Relaxed structures from a DFT study of these cases:
- an In vacancy near the interface of amorphous HfO2 on amorphous In3GaZn2O8
- an In vacancy with added 3 H near the interface of amorphous HfO2 on amorphous In3GaZn2O8

They can include metastable forms and reference structures, such as a clean host or a free molecule. Learned potentials proposed many of the starting structures, and made any amorphous part.

A periodic cell (Ga10H3Hf40In29O160Zn20, charge +4, net moment 2 μB), relaxed in r2SCAN:
262
Lattice="11 0 0 0 11 0 0 0 26.6804" pbc="T T T"
O 7.896 0.919 0.001
In 1.707 9.211 0.245
O 4.331 5.704 0.345
O 5.036 10.989 0.53
Ga 0.815 4.047 0.74
O 3.447 8.228 0.766
In 9.617 1.799 0.944
O 10.497 5.366 0.948
Zn 5.013 1.867 1.049
O 0.407 7.752 1.158
O 6.951 5.28 1.439
Zn 6.877 7.36 1.412
O 7.391 9.602 1.475
O 8.832 7.312 1.587
In 9.561 9.377 1.799
In 1.862 0.914 1.94
O 0.553 2.573 1.917
O 0.655 10.192 1.89
O 1.922 5.022 1.98
In 4.837 9.482 1.963
Zn 7.161 0.422 2.107
In 3.625 6.481 2.119
In 8.835 5.251 2.329
O 3.533 2.116 2.393
Ga 0.686 6.397 2.415
O 9.181 0.402 2.509
O 6.356 2.26 2.486
Zn 5.86 4.107 2.463
O 9.088 3.184 2.754
O 5.365 7.583 2.788
O 3.096 10.381 2.97
Zn 2.952 3.745 3.219
O 2.066 7.237 3.405
O 4.529 4.98 3.532
O 5.787 10.704 3.519
In 1.47 9.191 3.624
O 10.466 5.879 3.702
Zn 4.239 0.847 3.801
Zn 7.716 2.294 3.884
In 10.888 3.368 3.947
O 10.212 9.069 3.908
O 7.843 5.653 4.227
O 0.648 1.291 4.288
In 9.943 0.108 4.533
O 1.764 3.851 4.736
In 5.763 6.57 4.655
In 9.219 7.359 4.714
O 8.018 0.661 5.021
O 7.256 8.056 5.084
In 6.639 9.959 5.288
O 3.605 1.527 5.473
O 6.952 3.027 5.548
O 9.685 3.658 5.652
O 3.834 6.985 5.691
O 1.757 9.358 5.696
Ga 8 4.598 5.773
In 2.449 5.406 5.889
In 1.572 1.36 6.176
Zn 5.193 3.46 6.299
O 6.218 5.342 6.309
Ga 3.309 8.616 6.297
O 4.705 9.814 6.304
O 10.669 0.135 6.582
O 9.91 7.998 6.603
Ga 4.275 0.525 6.894
In 7.564 1.498 6.972
Zn 0.288 9.289 6.986
O 3.641 4.186 7.111
O 0.872 5.584 7.226
O 7.287 10.442 7.256
O 8.691 5.41 7.434
O 5.51 1.734 7.514
In 10.466 4.016 7.636
O 2.706 0.375 7.826
O 0.828 2.371 7.917
Zn 6.655 6 8.025
Ga 9.22 7.097 7.988
O 8.976 2.425 8.135
O 2.74 8.178 8.139
H 3.555 7.652 8.402
In 10.333 0.732 8.557
O 4.87 6.934 8.694
Zn 1.402 6.534 8.778
O 7.601 7.578 8.863
O 0.504 9.741 8.957
In 4.136 4.547 9.056
In 6.925 9.683 9.093
Zn 2.079 2.131 9.371
O 6.216 4.614 9.365
O 10.556 7.138 9.377
Zn 5.344 1.373 9.528
In 2.665 9.954 9.472
O 8.924 10.193 9.714
O 4.89 10.403 9.66
O 10.013 4.357 9.785
O 7.195 1.466 9.86
O 3.972 2.645 9.918
In 7.96 3.511 9.866
O 5.051 7.443 9.906
O 2.65 5.709 9.975
Ga 10.254 8.945 10.186
O 10.454 1.284 10.527
O 2.261 0.616 10.658
Ga 9.813 5.978 10.83
In 6.968 7.054 11.075
O 1.697 3.113 11.201
In 8.537 0.761 11.284
O 8.076 5.34 11.312
O 9.087 7.774 11.307
O 6.539 9.182 11.262
H 4.737 3.998 11.462
O 3.143 9.17 11.505
Ga 4.821 10.042 11.648
In 10.686 3.111 11.732
Zn 0.743 0.333 11.807
In 3.446 1.905 11.939
O 8.59 2.806 11.862
In 2.138 5.023 11.891
O 0.079 9.467 11.852
H 7.18 9.658 11.917
O 10.994 5.385 12.128
O 5.281 0.852 12.209
O 4.158 4.109 12.234
O 5.521 6.832 12.591
In 1.663 8.373 12.829
O 7.992 10.507 12.842
Zn 8.115 4.298 13.027
O 10.805 1.395 13.145
In 9.344 8.767 13.17
Ga 5.102 5.283 13.388
O 2.357 6.455 13.412
O 2.583 0.932 13.566
O 5.131 9.812 13.62
O 6.44 4.141 13.849
O 1.216 3.861 13.856
O 10.893 7.591 13.891
O 7.842 7.774 14.122
Zn 5.964 8.073 14.064
Hf 6.289 0.441 14.203
O 9.425 4.58 14.384
Hf 0.198 5.647 14.37
Zn 3.394 10.383 14.45
Hf 1.209 2.024 14.669
Zn 9.829 0.642 14.781
O 2.345 8.747 14.777
O 5.239 1.964 15.091
O 4.35 5.317 15.061
O 8.036 0.547 15.275
O 0.495 10.839 15.345
Hf 3.177 6.986 15.485
Zn 8.357 6.769 15.635
O 10.473 2.334 15.686
O 4.949 7.98 15.712
Hf 5.86 3.936 15.834
O 1.557 5.83 15.951
O 5.824 10.749 16.101
O 2.471 2.39 16.198
O 10.051 5.969 16.277
O 3.103 10.75 16.348
O 7.565 2.897 16.404
Hf 9.393 3.854 16.356
O 6.947 5.533 16.403
Hf 1.363 9.714 16.714
Hf 4.33 1.246 16.849
O 7.629 8.009 17.056
Hf 5.8 9.012 17.231
Hf 7.809 0.968 17.294
O 4.625 3.436 17.345
O 2.53 7.829 17.349
O 10.812 8.3 17.395
O 0.145 4.091 17.592
O 9.484 10.725 17.613
Hf 0.666 6.428 17.729
Hf 2.05 3.326 17.907
O 5.959 1.306 18.249
O 8.692 4.718 18.184
O 9.215 2.114 18.278
Hf 6.973 6.173 18.347
Hf 9.047 8.846 18.334
O 5.31 7.409 18.454
O 7.232 10.088 18.515
O 1.283 10.674 18.483
O 4.495 9.923 18.55
O 3.365 1.874 18.666
O 2.184 5.168 18.756
O 0.899 2.143 19.117
Hf 10.485 0.56 19.246
O 6.115 4.741 19.268
Hf 3.581 8.166 19.422
Hf 5.243 2.973 19.455
Hf 10.134 3.643 19.485
O 10.657 5.828 19.496
O 8.361 7.19 19.465
O 1.461 7.693 19.744
O 10 9.52 19.987
Hf 2.506 0.66 20.094
Hf 5.922 10.717 20.077
O 6.817 2.366 20.506
O 4.513 1.038 20.72
O 9.847 1.924 20.725
O 8.708 4.448 20.693
Hf 1.531 5.765 20.683
O 3.627 6.581 20.674
O 2.707 9.685 20.739
O 5.088 9.052 20.929
O 0.645 0.167 21.009
O 4.305 3.699 21.123
O 0.501 3.974 21.063
Hf 9.271 6.304 21.153
Hf 0.685 9.062 21.216
O 7.351 10.648 21.41
O 2.302 1.915 21.713
O 0.08 6.946 21.875
Hf 7.495 3.436 21.991
Hf 0.327 2.1 22.121
O 8.017 7.58 22.086
Hf 4.4 5.481 22.247
O 6.414 5.167 22.373
O 2.26 5.621 22.557
Hf 3.896 9.112 22.613
Hf 4.146 2.134 22.662
Hf 8.2 9.491 22.681
O 1.947 8.534 22.822
O 10.215 9.376 22.799
O 4.183 0.013 23.119
O 8.854 5.322 23.064
O 6.183 2.33 23.254
O 8.883 2.577 23.291
O 4.799 7.348 23.29
O 4.024 4.027 23.624
O 0.601 0.639 23.731
O 0.432 3.224 23.83
Hf 7.255 6.544 23.809
Hf 1.336 6.84 23.851
O 7.274 8.598 24.278
O 8.599 10.881 24.279
O 3.204 1.814 24.565
Hf 9.709 4.177 24.556
Hf 7.502 1.677 24.691
Hf 10.495 10.223 24.703
O 6.12 0.148 24.932
O 10.925 5.872 24.927
O 3.719 9.167 24.874
O 5.745 5.759 25
O 2.787 6.271 25.07
O 0.566 8.465 25.248
Hf 4.114 0.092 25.264
Hf 1.166 1.871 25.276
O 8.041 3.466 25.518
O 8.409 6.211 25.494
Hf 3.844 4.28 25.6
Hf 4.474 7.343 25.597
Hf 7.271 9.838 26.062
O 10.825 0.546 26.206
O 10.591 3.103 26.206
O 9.284 9.115 26.233
O 5.293 3.111 26.32
O 2.169 3.461 26.311
Zn 6.746 4.647 26.311
Hf 10.021 7.083 26.37
O 2.364 0.269 26.51
O 6.012 8.263 26.564

A periodic cell (Ga10H3Hf40In29O160Zn20, charge +2), relaxed in r2SCAN:
262
Lattice="11 0 0 0 11 0 0 0 26.6804" pbc="T T T"
In 1.718 9.251 0.236
O 4.346 5.755 0.326
O 5.038 0.036 0.518
O 3.465 8.271 0.725
Ga 0.842 4.078 0.75
O 10.523 5.403 0.934
In 9.64 1.835 0.951
Zn 5.016 1.895 1.073
O 0.402 7.802 1.139
O 7.009 5.324 1.402
Zn 6.905 7.403 1.399
O 7.409 9.645 1.454
O 8.855 7.345 1.601
In 9.579 9.406 1.784
In 1.89 0.964 1.925
O 0.569 2.608 1.923
In 4.849 9.513 1.937
O 0.662 10.25 1.865
O 1.936 5.039 2.006
Zn 7.189 0.463 2.112
In 3.644 6.514 2.103
Zn 5.892 4.119 2.347
In 8.871 5.255 2.325
O 3.548 2.172 2.423
Ga 0.716 6.443 2.397
O 9.2 0.423 2.489
O 6.41 2.29 2.483
O 5.383 7.619 2.748
O 9.123 3.199 2.801
O 3.103 10.417 2.932
Zn 3.008 3.807 3.314
O 2.097 7.34 3.293
O 4.601 5 3.421
O 5.79 10.749 3.476
In 1.467 9.252 3.602
O 10.501 5.908 3.681
Zn 4.231 0.864 3.807
O 10.23 9.111 3.896
Zn 7.693 2.374 3.952
In 10.963 3.415 3.984
O 7.878 5.606 4.229
O 0.654 1.327 4.306
In 9.944 0.156 4.51
In 5.8 6.522 4.587
In 9.238 7.37 4.661
O 1.834 3.91 4.834
O 7.281 8.058 4.909
O 8.011 0.671 4.997
In 6.659 9.941 5.214
O 3.499 1.415 5.47
O 3.849 6.836 5.545
O 7.021 3.038 5.701
O 9.761 3.694 5.674
O 1.772 9.234 5.671
Ga 8.049 4.61 5.817
Ga 3.369 8.481 6.135
O 4.718 9.734 6.129
In 1.546 1.282 6.234
In 2.567 5.269 6.227
O 6.258 5.427 6.319
O 10.68 0.102 6.563
O 9.863 7.971 6.57
Ga 4.222 0.39 6.826
Zn 5.398 3.55 6.778
Zn 0.278 9.223 6.922
In 7.582 1.387 7.001
O 7.305 10.321 7.199
O 5.496 1.553 7.445
O 0.937 5.621 7.438
O 3.782 4.212 7.52
O 8.721 5.362 7.466
In 10.5 4.038 7.658
O 2.686 0.141 7.789
O 0.856 2.369 7.951
Ga 9.183 7.077 7.968
O 3.094 7.998 7.969
O 9.033 2.308 8.131
Zn 6.613 5.943 8.092
H 3.894 7.537 8.268
In 10.395 0.65 8.584
O 7.522 7.519 8.802
O 6.321 4.147 8.885
O 0.497 9.687 8.874
Zn 1.486 6.55 9.11
In 6.943 9.681 9.087
Zn 5.268 1.241 9.404
Zn 1.994 2.897 9.395
O 10.453 7.058 9.36
In 2.634 9.681 9.353
In 4.354 4.455 9.6
O 7.157 1.148 9.727
O 8.984 10.078 9.66
O 4.783 10.287 9.692
In 7.984 3.318 9.789
O 9.994 4.235 9.814
O 5.074 6.525 9.818
O 3.875 2.392 9.93
O 2.317 4.957 9.92
H 4.303 7.039 10.123
Ga 10.316 8.85 10.175
O 2.091 7.889 10.499
O 10.439 1.157 10.573
Ga 9.735 5.892 10.807
In 6.96 7.102 11.015
O 6.563 9.108 11.129
O 7.922 5.28 11.187
O 2.53 10.911 11.187
In 8.46 0.557 11.259
O 1.623 2.74 11.341
O 9.082 7.676 11.306
Ga 5.141 10.185 11.65
In 10.571 3.012 11.725
O 8.461 2.681 11.787
Zn 0.712 0.337 11.899
O 10.982 9.492 11.861
In 3.637 1.984 12.017
O 4.093 4.136 12.001
In 2.044 4.799 12.017
O 10.884 5.231 12.128
O 3.211 9.912 12.059
O 5.505 0.94 12.261
H 4.478 7.136 12.331
O 5.349 6.827 12.636
In 1.593 8.205 12.579
Zn 8.017 4.237 12.94
O 8.165 10.602 13.04
In 9.281 8.751 13.115
O 10.802 1.433 13.196
Ga 4.872 5.098 13.327
O 2.599 6.448 13.255
O 2.697 1.125 13.643
O 5.26 9.817 13.623
O 10.861 7.491 13.75
O 6.351 4.159 13.79
O 1.214 3.905 13.895
O 7.81 7.605 13.989
Zn 6.025 8.116 14.149
Hf 6.383 0.421 14.265
Zn 3.338 10.377 14.297
O 9.265 4.568 14.367
Hf 0.048 5.599 14.37
O 2.312 8.714 14.585
Hf 1.204 2.042 14.717
Zn 9.815 0.673 14.775
O 5.24 1.935 15.099
O 4.301 5.28 15.061
O 8.08 0.452 15.404
Hf 3.139 7.007 15.389
O 0.527 10.916 15.36
Zn 8.314 6.719 15.586
O 10.447 2.41 15.693
O 4.931 7.966 15.704
Hf 5.84 3.906 15.799
O 1.509 5.884 15.861
O 5.833 10.738 16.145
O 2.473 2.397 16.241
O 10.032 5.97 16.212
O 3.122 10.717 16.266
O 7.515 2.825 16.366
Hf 9.288 3.882 16.419
O 6.96 5.476 16.376
Hf 1.388 9.736 16.701
Hf 4.335 1.208 16.848
O 7.661 7.976 17.022
Hf 5.823 8.952 17.24
Hf 7.811 0.954 17.346
O 4.668 3.416 17.349
O 2.5 7.854 17.273
O 10.808 8.299 17.37
O 0.152 4.13 17.592
Hf 0.658 6.429 17.671
O 9.499 10.711 17.652
Hf 2.035 3.339 17.929
O 8.652 4.68 18.192
O 5.953 1.286 18.296
O 9.243 2.102 18.263
Hf 9.056 8.831 18.333
Hf 7.092 6.034 18.354
O 5.323 7.403 18.451
O 4.496 9.931 18.531
O 7.239 10.052 18.523
O 1.302 10.684 18.472
O 3.373 1.885 18.672
O 2.201 5.205 18.725
O 0.903 2.153 19.127
Hf 10.494 0.583 19.241
O 6.006 4.815 19.341
Hf 5.247 3.006 19.446
Hf 10.061 3.702 19.437
Hf 3.624 8.17 19.405
O 10.69 5.891 19.503
O 8.358 7.212 19.481
O 1.505 7.737 19.739
O 10.024 9.507 19.993
Hf 2.513 0.687 20.097
Hf 5.917 10.729 20.05
O 6.837 2.424 20.496
Hf 1.539 5.796 20.65
O 4.526 1.057 20.729
O 9.831 1.962 20.71
O 8.711 4.521 20.719
O 3.638 6.595 20.671
O 2.728 9.723 20.745
O 5.094 9.059 20.914
O 0.646 0.199 21.006
O 0.493 4.011 21.037
O 4.298 3.704 21.137
Hf 9.303 6.363 21.14
Hf 0.712 9.088 21.196
O 7.35 10.681 21.391
O 2.307 1.942 21.715
O 0.111 6.994 21.882
Hf 7.502 3.478 21.983
Hf 0.324 2.159 22.082
O 8.032 7.623 22.083
Hf 4.41 5.501 22.225
O 6.425 5.202 22.383
O 2.267 5.641 22.541
Hf 3.909 9.146 22.6
Hf 4.157 2.163 22.653
Hf 8.217 9.534 22.66
O 1.967 8.57 22.826
O 10.229 9.413 22.792
O 4.203 0.045 23.115
O 8.875 5.381 23.081
O 6.2 2.365 23.254
O 8.905 2.618 23.276
O 4.807 7.38 23.279
O 4.043 4.059 23.627
O 0.612 0.682 23.718
O 0.444 3.264 23.815
Hf 7.27 6.589 23.794
Hf 1.352 6.869 23.825
O 7.284 8.649 24.259
O 8.616 10.921 24.262
Hf 9.731 4.214 24.541
O 3.219 1.849 24.562
Hf 7.529 1.712 24.678
Hf 10.515 10.26 24.683
O 6.137 0.194 24.93
O 10.938 5.913 24.918
O 3.735 9.208 24.859
O 5.76 5.801 24.989
O 2.803 6.303 25.055
O 0.582 8.505 25.236
Hf 4.129 0.129 25.255
Hf 1.176 1.909 25.259
O 8.06 3.505 25.5
O 8.409 6.269 25.499
Hf 3.86 4.324 25.597
Hf 4.485 7.385 25.579
Hf 7.292 9.877 26.047
O 10.838 0.587 26.19
O 10.609 3.142 26.205
O 9.297 9.15 26.216
O 2.184 3.5 26.303
Zn 6.781 4.705 26.277
O 5.302 3.175 26.371
Hf 10.036 7.119 26.357
O 2.377 0.313 26.498
O 6.032 8.304 26.544
O 7.923 0.962 26.665

A periodic cell (Ga10H3Hf40In29O160Zn20, charge +2), relaxed in r2SCAN:
262
Lattice="11 0 0 0 11 0 0 0 26.6804" pbc="T T T"
O 4.338 5.742 0.33
In 1.72 9.254 0.252
O 5.051 0.013 0.519
Ga 0.843 4.073 0.747
O 3.464 8.261 0.731
In 9.639 1.83 0.945
O 10.521 5.394 0.929
Zn 5.028 1.876 1.065
O 0.399 7.793 1.138
O 7.001 5.312 1.415
Zn 6.911 7.402 1.415
O 7.426 9.638 1.465
O 8.859 7.334 1.619
In 9.609 9.389 1.793
O 0.56 2.61 1.915
O 0.695 10.222 1.898
In 1.875 0.96 1.983
O 1.933 5.022 2.021
In 4.852 9.502 1.95
In 3.647 6.499 2.109
Zn 7.215 0.444 2.163
In 8.869 5.248 2.33
O 3.551 2.171 2.412
Zn 5.885 4.105 2.364
Ga 0.721 6.439 2.397
O 9.23 0.407 2.471
O 6.396 2.27 2.504
O 9.122 3.193 2.793
O 5.381 7.604 2.754
O 3.127 10.415 2.959
Zn 3.009 3.792 3.331
O 2.104 7.32 3.298
O 4.596 4.994 3.44
O 5.81 10.722 3.495
O 10.514 5.879 3.68
In 1.523 9.236 3.664
Zn 4.282 0.883 3.784
O 10.272 9.106 3.913
Zn 7.696 2.416 3.963
In 10.963 3.432 3.98
O 7.889 5.594 4.246
O 0.707 1.324 4.252
In 9.978 0.171 4.488
In 5.811 6.519 4.596
In 9.252 7.363 4.654
O 1.849 3.847 4.877
O 7.294 8.059 4.874
O 8.038 0.696 4.95
In 6.69 9.937 5.236
O 3.561 1.42 5.451
O 3.881 6.82 5.619
O 7.029 3.061 5.718
O 9.763 3.671 5.68
O 1.841 9.159 5.738
Ga 8.047 4.636 5.868
In 1.597 1.381 6.192
In 2.615 5.232 6.248
O 4.769 9.703 6.221
O 6.279 5.461 6.348
Ga 3.428 8.436 6.293
O 10.737 0.154 6.517
O 9.863 7.976 6.552
Ga 4.258 0.394 6.815
Zn 5.453 3.538 6.899
Zn 0.268 9.242 6.871
In 7.643 1.405 6.959
O 7.453 10.332 7.156
O 0.969 5.641 7.407
O 5.561 1.504 7.458
O 8.753 5.361 7.485
In 10.53 4.078 7.642
O 3.779 4.166 7.573
O 2.718 0.222 7.774
O 0.895 2.423 7.933
Ga 9.131 7.109 7.949
Zn 6.342 6.105 8.096
O 9.049 2.285 8.178
O 3.146 7.971 8.163
In 10.479 0.671 8.56
H 3.919 7.542 8.608
O 7.514 7.641 8.749
O 6.33 4.035 8.816
O 0.549 9.759 8.785
Zn 1.442 6.575 9.087
In 7.095 9.786 9.082
Zn 2.085 2.99 9.336
O 10.39 7.044 9.321
In 2.629 9.757 9.311
Zn 5.314 1.28 9.42
In 8.035 3.418 9.745
In 4.413 4.559 9.651
O 5.211 6.526 9.657
O 9.137 10.026 9.738
O 4.769 10.268 9.726
O 7.163 0.901 9.761
O 10.062 4.255 9.811
O 3.929 2.446 9.94
O 2.35 5.064 9.929
Ga 10.58 8.813 10.207
O 1.501 8.038 10.533
O 10.576 1.187 10.555
Ga 9.746 5.921 10.802
In 6.926 7.041 10.851
O 7.943 5.239 11.149
In 8.641 0.58 11.231
O 6.554 9.132 11.241
O 2.485 10.882 11.174
O 1.667 2.83 11.315
O 9.041 7.643 11.331
Ga 5.026 10.247 11.625
O 8.485 2.669 11.711
In 10.613 3.053 11.67
H 7.212 9.584 11.929
Zn 0.747 0.376 11.998
In 3.61 2.061 12.01
O 4.093 4.196 12.007
In 2.05 4.886 12.008
O 10.897 9.592 12.023
O 3.144 9.857 12.033
O 10.88 5.249 12.146
H 4.56 7.122 12.169
O 5.423 0.969 12.274
O 5.4 6.838 12.568
In 1.51 8.25 12.67
O 7.945 10.445 12.829
Zn 8.033 4.206 12.908
In 9.274 8.694 13.13
O 10.747 1.503 13.205
Ga 4.915 5.139 13.312
O 2.62 6.527 13.253
O 2.623 1.106 13.582
O 5.196 9.835 13.611
O 6.364 4.148 13.766
O 10.837 7.462 13.815
O 1.252 3.936 13.896
O 7.779 7.668 14.069
Zn 5.977 8.127 14.118
Hf 6.331 0.437 14.233
Zn 3.301 10.396 14.306
O 9.243 4.548 14.371
Hf 0.024 5.566 14.392
Hf 1.212 2.086 14.712
O 2.262 8.741 14.657
Zn 9.857 0.716 14.847
O 4.32 5.303 15.041
O 5.191 1.934 15.077
O 8.083 0.447 15.275
Hf 3.125 7.005 15.392
O 0.552 10.945 15.358
Zn 8.303 6.715 15.605
O 10.474 2.44 15.718
O 4.908 7.986 15.691
Hf 5.833 3.901 15.776
O 1.501 5.878 15.875
O 2.479 2.418 16.234
O 10.008 5.947 16.232
O 5.876 10.765 16.152
O 7.499 2.786 16.321
O 3.132 10.729 16.269
Hf 9.253 3.876 16.438
O 6.967 5.445 16.38
Hf 1.39 9.726 16.687
Hf 4.336 1.219 16.861
O 7.635 7.954 17.042
Hf 5.806 8.948 17.239
Hf 7.786 0.913 17.283
O 4.697 3.408 17.343
O 2.505 7.851 17.291
O 10.801 8.291 17.36
O 0.126 4.129 17.61
O 9.481 10.692 17.601
Hf 0.645 6.423 17.689
Hf 2.003 3.334 17.933
O 9.209 2.076 18.239
O 8.617 4.653 18.21
O 5.961 1.283 18.296
Hf 9.044 8.817 18.325
Hf 7.07 6.031 18.362
O 5.306 7.398 18.441
O 4.489 9.929 18.524
O 7.232 10.044 18.513
O 1.293 10.676 18.459
O 3.362 1.894 18.669
O 2.188 5.192 18.73
O 0.883 2.134 19.115
Hf 10.473 0.568 19.219
Hf 10.034 3.681 19.444
O 5.981 4.827 19.363
Hf 3.6 8.163 19.397
Hf 5.244 3.007 19.45
O 10.67 5.879 19.509
O 8.347 7.201 19.483
O 1.48 7.722 19.732
O 10.011 9.51 19.972
Hf 5.912 10.725 20.049
Hf 2.5 0.678 20.088
O 6.824 2.428 20.507
O 4.515 1.048 20.721
O 9.818 1.941 20.696
O 8.702 4.509 20.733
Hf 1.52 5.783 20.658
O 3.618 6.594 20.668
O 2.712 9.712 20.733
O 5.083 9.058 20.908
O 0.632 0.188 20.992
O 0.481 3.992 21.031
O 4.281 3.695 21.137
Hf 9.288 6.353 21.15
Hf 0.698 9.08 21.194
O 7.342 10.672 21.391
O 2.294 1.926 21.711
O 0.098 6.985 21.883
Hf 7.485 3.477 21.999
Hf 0.309 2.138 22.081
O 8.022 7.619 22.09
Hf 4.399 5.495 22.221
O 6.411 5.2 22.389
O 2.255 5.634 22.544
Hf 3.904 9.136 22.597
Hf 4.146 2.153 22.652
Hf 8.203 9.531 22.671
O 1.958 8.564 22.818
O 10.218 9.407 22.787
O 4.196 0.035 23.113
O 8.861 5.374 23.089
O 6.188 2.357 23.26
O 8.899 2.607 23.272
O 4.8 7.371 23.276
O 4.036 4.053 23.624
O 0.606 0.669 23.72
O 0.441 3.248 23.809
Hf 7.259 6.587 23.804
Hf 1.35 6.868 23.833
O 7.271 8.646 24.268
O 8.613 10.916 24.267
Hf 9.734 4.198 24.536
O 3.216 1.838 24.56
Hf 7.522 1.703 24.684
Hf 10.511 10.247 24.688
O 6.133 0.187 24.931
O 10.929 5.906 24.911
O 3.733 9.198 24.859
O 5.753 5.794 24.997
O 2.8 6.3 25.057
O 0.584 8.498 25.239
Hf 4.124 0.118 25.259
Hf 1.179 1.894 25.265
O 8.057 3.503 25.494
O 8.397 6.273 25.509
Hf 3.864 4.314 25.596
Hf 4.481 7.38 25.591
Hf 7.287 9.876 26.066
O 10.842 0.567 26.196
O 10.608 3.128 26.197
O 9.294 9.14 26.219
O 2.178 3.503 26.291
Zn 6.782 4.701 26.286
O 5.305 3.161 26.365
Hf 10.032 7.109 26.356
O 2.382 0.313 26.51
O 6.031 8.295 26.559
O 7.919 0.961 26.665
